Relaxed structures: Pm-3m SrTiO3(100) on R-3c LaAlO3(01-12)

2 cells of SrTiO3(100) on 1 of LaAlO3(01-12), with [01-1] along [01-1-1]; the film is strained by −3.1% and −3.2% in the plane and +2.3% along its normal. The learned potential PET-MAD placed the film on the substrate, for up to three pairs of terminations. DFT then relaxed up to 6 Å on each side of the interface, with the rest of the substrate held and the rest of the film rigid, and the same atoms of each slab alone.

The interface (10 Al, 10 La, 60 O, 10 Sr and 10 Ti atoms), relaxed in r2SCAN+rVV10:
100
Lattice="5.3394 0 0 0 5.3496 0 0 0 53.76" pbc="T T F"
O 5.307 0.325 7.459
La 5.307 2.429 7.732
O 3.967 3.921 9.242
O 1.272 3.896 9.252
Al 5.299 5.266 9.252
O 1.316 1.389 9.493
O 3.975 1.41 9.495
Al 2.634 2.71 9.576
La 2.624 0.03 11.192
O 5.309 5.194 11.223
La 5.296 2.684 11.317
O 2.642 2.849 11.345
O 3.899 1.262 13.065
O 1.229 1.413 13.065
Al 5.309 0 13.171
Al 2.639 2.675 13.171
O 4.049 3.937 13.277
O 1.38 4.087 13.277
La 2.644 0 15.061
O 5.314 0.15 15.061
O 2.644 2.524 15.061
La 5.314 2.675 15.061
O 1.239 3.937 16.844
O 3.909 4.087 16.844
Al 5.319 0 16.95
Al 2.649 2.675 16.95
O 1.39 1.262 17.056
O 4.06 1.413 17.056
La 2.654 0 18.84
La 5.324 2.675 18.84
O 2.654 2.825 18.84
O 5.324 5.199 18.84
O 3.919 1.262 20.623
O 1.249 1.413 20.623
Al 2.66 2.681 20.704
Al 5.328 5.348 20.73
O 4.07 3.945 20.825
O 1.4 4.098 20.84
O 2.662 2.542 22.553
La -0.001 2.676 22.593
O 5.327 0.12 22.656
La 2.667 5.341 22.707
Al 2.667 2.665 24.326
O 3.98 3.98 24.439
Al 5.334 0.012 24.548
O 1.304 3.932 24.457
O 1.349 1.395 24.587
O 4.032 1.447 24.602
La 0.003 2.664 26.255
O 5.329 5.269 26.381
O 1.159 1.523 28.244
Ti 5.333 5.312 28.162
O 3.849 1.183 28.344
O 4.161 3.749 28.28
O 1.479 4.081 28.351
Ti 2.663 2.63 28.581
Sr 5.333 2.634 30.336
Sr 2.668 5.303 30.317
O 2.658 2.62 30.391
O 0 5.311 30.388
Ti 5.336 5.308 32.302
O 1.556 1.079 32.37
O 4.211 1.513 32.378
O 1.121 3.742 32.377
O 3.779 4.173 32.361
Ti 2.664 2.63 32.467
O 2.666 2.629 34.383
Sr 5.335 2.629 34.383
Sr 2.666 5.303 34.383
O 5.335 5.303 34.383
O 1.331 1.291 36.379
O 4 1.291 36.379
Ti 2.666 2.629 36.379
O 1.331 3.966 36.379
O 4 3.966 36.379
Ti 5.335 5.303 36.379
O 2.666 2.629 38.374
Sr 5.335 2.629 38.374
Sr 2.666 5.303 38.374
O 5.335 5.303 38.374
O 1.331 1.291 40.37
O 4 1.291 40.37
Ti 2.666 2.629 40.37
O 1.331 3.966 40.37
O 4 3.966 40.37
Ti 5.335 5.303 40.37
O 2.666 2.627 42.346
Sr 5.338 2.631 42.317
Sr 2.668 5.306 42.317
O 5.335 5.302 42.346
O 1.332 1.288 44.348
O 3.999 1.288 44.347
O 1.33 3.963 44.347
O 4.002 3.963 44.348
Ti 2.668 2.629 44.387
Ti 5.338 5.304 44.387
Sr 5.338 2.631 46.172
Sr 2.669 5.306 46.172
O 2.666 2.626 46.337
O 5.335 5.301 46.337

The strained slab of Pm-3m SrTiO3(100) alone (30 O, 10 Sr and 10 Ti atoms), relaxed in r2SCAN+rVV10:
50
Lattice="5.3394 0 0 0 5.3496 0 0 0 32" pbc="T T F"
O 1.296 1.319 7.042
O 3.965 1.251 7.043
O 4.035 3.924 7.041
O 1.363 3.994 7.043
Ti 2.66 2.628 7.153
Ti 5.33 5.303 7.153
Sr 5.331 2.625 8.914
Sr 2.662 5.3 8.914
O 2.663 2.625 9.033
O 5.332 5.299 9.033
O 1.542 1.073 11.023
O 4.211 1.502 11.024
Ti 2.661 2.626 11.043
O 1.112 3.748 11.024
O 3.783 4.177 11.024
Ti 5.331 5.301 11.043
O 2.661 2.626 13.017
Sr 5.331 2.626 13.017
Sr 2.661 5.301 13.017
O 5.331 5.301 13.017
O 1.326 1.288 15.013
O 3.996 1.288 15.013
Ti 2.661 2.626 15.013
O 1.326 3.963 15.013
O 3.996 3.963 15.013
Ti 5.331 5.301 15.013
O 2.661 2.626 17.008
Sr 5.331 2.626 17.008
Sr 2.661 5.301 17.008
O 5.331 5.301 17.008
O 1.326 1.288 19.004
O 3.996 1.288 19.004
Ti 2.661 2.626 19.004
O 1.326 3.963 19.004
O 3.996 3.963 19.004
Ti 5.331 5.301 19.004
O 2.661 2.624 20.98
Sr 5.333 2.628 20.951
Sr 2.663 5.303 20.951
O 5.331 5.299 20.98
O 1.327 1.286 22.982
O 3.995 1.285 22.981
Ti 2.664 2.626 23.02
O 1.325 3.96 22.981
O 3.997 3.96 22.982
Ti 5.333 5.301 23.02
Sr 5.334 2.628 24.806
Sr 2.664 5.303 24.806
O 2.661 2.623 24.97
O 5.331 5.298 24.97

The interface (10 Al, 10 La, 60 O, 10 Sr and 10 Ti atoms), relaxed in r2SCAN+rVV10:
100
Lattice="5.3394 0 0 0 5.3496 0 0 0 53.76" pbc="T T F"
O 5.307 0.325 7.252
La 5.307 2.429 7.525
O 1.272 3.896 9.045
O 3.967 3.921 9.036
Al 5.299 5.266 9.045
O 1.316 1.389 9.286
O 3.975 1.41 9.289
Al 2.634 2.71 9.369
La 2.624 0.03 10.985
O 5.309 5.194 11.016
La 5.296 2.684 11.11
O 2.642 2.849 11.138
O 3.899 1.262 12.858
O 1.229 1.413 12.858
Al 5.309 0 12.964
Al 2.639 2.675 12.964
O 4.049 3.937 13.07
O 1.38 4.087 13.07
La 2.644 0 14.854
O 5.314 0.15 14.854
O 2.644 2.524 14.854
La 5.314 2.675 14.854
O 1.239 3.937 16.637
O 3.909 4.087 16.637
Al 5.319 0 16.743
Al 2.649 2.675 16.743
O 1.39 1.262 16.849
O 4.06 1.413 16.849
La 2.654 0 18.633
La 5.324 2.675 18.633
O 2.654 2.825 18.633
O 5.324 5.199 18.633
O 3.919 1.262 20.416
O 1.249 1.413 20.416
Al 5.328 0.004 20.538
Al 2.659 2.674 20.501
O 4.066 3.947 20.635
O 1.396 4.093 20.649
O 2.662 2.502 22.348
La 0.001 2.673 22.378
O 5.325 0.158 22.478
La 2.672 5.333 22.513
Al 2.666 2.655 24.114
O 1.333 3.951 24.197
O 3.982 3.963 24.205
Al 5.335 0.029 24.443
O 1.337 1.424 24.447
O 4.009 1.438 24.445
La 5.337 2.773 25.964
O 5.335 5.086 26.249
O 5.338 2.597 28.442
Sr 5.329 5.294 28.613
O 2.664 5.269 28.676
Sr 2.663 2.592 28.782
Ti 2.665 5.27 30.53
O 1.144 1.091 30.597
O 3.82 1.461 30.61
Ti 5.335 2.6 30.641
O 1.522 3.728 30.618
O 4.199 4.108 30.593
Sr 2.667 2.592 32.649
O 5.335 2.595 32.59
O 2.669 5.269 32.624
Sr 5.337 5.27 32.63
O 1.333 1.256 34.598
O 4.002 1.256 34.598
Ti 5.337 2.593 34.598
O 1.333 3.93 34.598
O 4.002 3.93 34.598
Ti 2.668 5.268 34.598
Sr 2.668 2.593 36.593
O 5.337 2.593 36.593
O 2.668 5.268 36.593
Sr 5.337 5.268 36.593
O 1.333 1.256 38.589
O 4.002 1.256 38.589
Ti 5.337 2.593 38.589
O 1.333 3.93 38.589
O 4.002 3.93 38.589
Ti 2.668 5.268 38.589
Sr 2.668 2.593 40.584
O 5.337 2.593 40.584
O 2.668 5.268 40.584
Sr 5.337 5.268 40.584
Ti 5.332 2.593 42.548
Ti 2.662 5.268 42.548
O 1.338 1.257 42.568
O 4.01 1.251 42.571
O 1.34 3.926 42.571
O 4.008 3.932 42.568
O 0.001 2.592 44.553
Sr 2.668 2.595 44.64
O 2.67 5.267 44.553
Sr 5.337 5.27 44.64
Ti 5.338 2.594 46.428
Ti 2.668 5.269 46.428
O 1.338 1.254 46.544
O 4.008 1.253 46.55
O 1.339 3.928 46.55
O 4.007 3.929 46.544

The strained slab of Pm-3m SrTiO3(100) alone (30 O, 10 Sr and 10 Ti atoms), relaxed in r2SCAN+rVV10:
50
Lattice="5.3394 0 0 0 5.3496 0 0 0 32" pbc="T T F"
O 0.001 2.569 7.029
O 2.669 5.243 7.03
Sr 2.669 2.569 7.141
Sr 5.338 5.244 7.142
O 1.113 1.01 9.024
O 3.783 1.453 9.023
Ti 5.338 2.569 8.987
O 1.557 3.683 9.024
O 4.226 4.127 9.024
Ti 2.668 5.244 8.987
O 5.339 2.569 11.02
O 2.669 5.244 11.02
Sr 2.669 2.569 11.069
Sr 5.339 5.244 11.069
O 1.334 1.232 13.012
O 4.004 1.232 13.012
Ti 5.339 2.569 13.012
O 1.334 3.906 13.012
O 4.004 3.906 13.012
Ti 2.669 5.244 13.012
Sr 2.669 2.569 15.007
O 5.339 2.569 15.007
O 2.669 5.244 15.007
Sr 5.339 5.244 15.007
O 1.334 1.232 17.003
O 4.004 1.232 17.003
Ti 5.339 2.569 17.003
O 1.334 3.906 17.003
O 4.004 3.906 17.003
Ti 2.669 5.244 17.003
Sr 2.669 2.569 18.998
O 5.339 2.569 18.998
O 2.669 5.244 18.998
Sr 5.339 5.244 18.998
O 1.34 1.233 20.982
O 4.011 1.227 20.985
Ti 5.333 2.569 20.962
O 1.342 3.901 20.985
O 4.01 3.908 20.982
Ti 2.663 5.244 20.962
O 0.002 2.568 22.968
O 2.672 5.243 22.968
Sr 2.669 2.571 23.054
Sr 5.339 5.246 23.054
Ti 0 2.57 24.842
Ti 2.669 5.245 24.842
O 1.339 1.23 24.958
O 4.01 1.229 24.964
O 1.34 3.904 24.964
O 4.009 3.905 24.958
